Relaxed crystal structures

Ti5Ga2C4 (R-3m), relaxed in r2SCAN:
{"group": "R-3m", "cell": {"a": 3.076, "c": 49.562}, "sites": [["Ti", "3a", 0, 0, 0], ["Ti", "6c", 0, 0, 0.3823], ["Ti", "6c", 0, 0, 0.2356], ["Ga", "6c", 0, 0, 0.4751], ["C", "6c", 0, 0, 0.3081], ["C", "6c", 0, 0, 0.0765]]}

Ti3Ta2Ga2C4 (R-3m), relaxed in r2SCAN:
{"group": "R-3m", "cell": {"a": 3.1, "c": 50.162}, "sites": [["Ti", "3a", 0, 0, 0], ["Ta", "6c", 0, 0, 0.3842], ["Ti", "6c", 0, 0, 0.234], ["Ga", "6c", 0, 0, 0.4754], ["C", "6c", 0, 0, 0.3085], ["C", "6c", 0, 0, 0.0773]]}

Ti4Nb2Ga2C5 (P-3m1), relaxed in r2SCAN:
{"group": "P-3m1", "cell": {"a": 3.099, "c": 19.235}, "sites": [["C", "1a", 0, 0, 0], ["Ti", "2d", "1/3", "2/3", 0.0647], ["C", "2d", "2/3", "1/3", 0.1291], ["Nb", "2c", 0, 0, 0.1972], ["C", "2d", "1/3", "2/3", 0.2679], ["Ti", "2d", "2/3", "1/3", 0.3243], ["Ga", "2c", 0, 0, 0.4358]]}

Ti4Ta2Ga2C5 (P-3m1), relaxed in r2SCAN:
{"group": "P-3m1", "cell": {"a": 3.096, "c": 19.187}, "sites": [["C", "1a", 0, 0, 0], ["Ti", "2d", "1/3", "2/3", 0.0648], ["C", "2d", "2/3", "1/3", 0.1298], ["Ta", "2c", 0, 0, 0.1972], ["C", "2d", "1/3", "2/3", 0.2668], ["Ti", "2d", "2/3", "1/3", 0.3242], ["Ga", "2c", 0, 0, 0.4357]]}

Ti3Mo2Ga2C4 (R-3m), relaxed in r2SCAN:
{"group": "R-3m", "cell": {"a": 3.03, "c": 49.897}, "sites": [["Ti", "3a", 0, 0, 0], ["Ti", "6c", 0, 0, 0.3836], ["Mo", "6c", 0, 0, 0.2338], ["Ga", "6c", 0, 0, 0.4754], ["C", "6c", 0, 0, 0.3081], ["C", "6c", 0, 0, 0.076]]}

Ti3Nb2Ga2C4 (R-3m), no spin, relaxed in r2SCAN:
{"group": "R-3m", "cell": {"a": 3.095, "c": 50.124}, "sites": [["Ti", "3a", 0, 0, 0], ["Ti", "6c", 0, 0, 0.382], ["Nb", "6c", 0, 0, 0.2349], ["Ga", "6c", 0, 0, 0.4754], ["C", "6c", 0, 0, 0.3085], ["C", "6c", 0, 0, 0.0749]]}
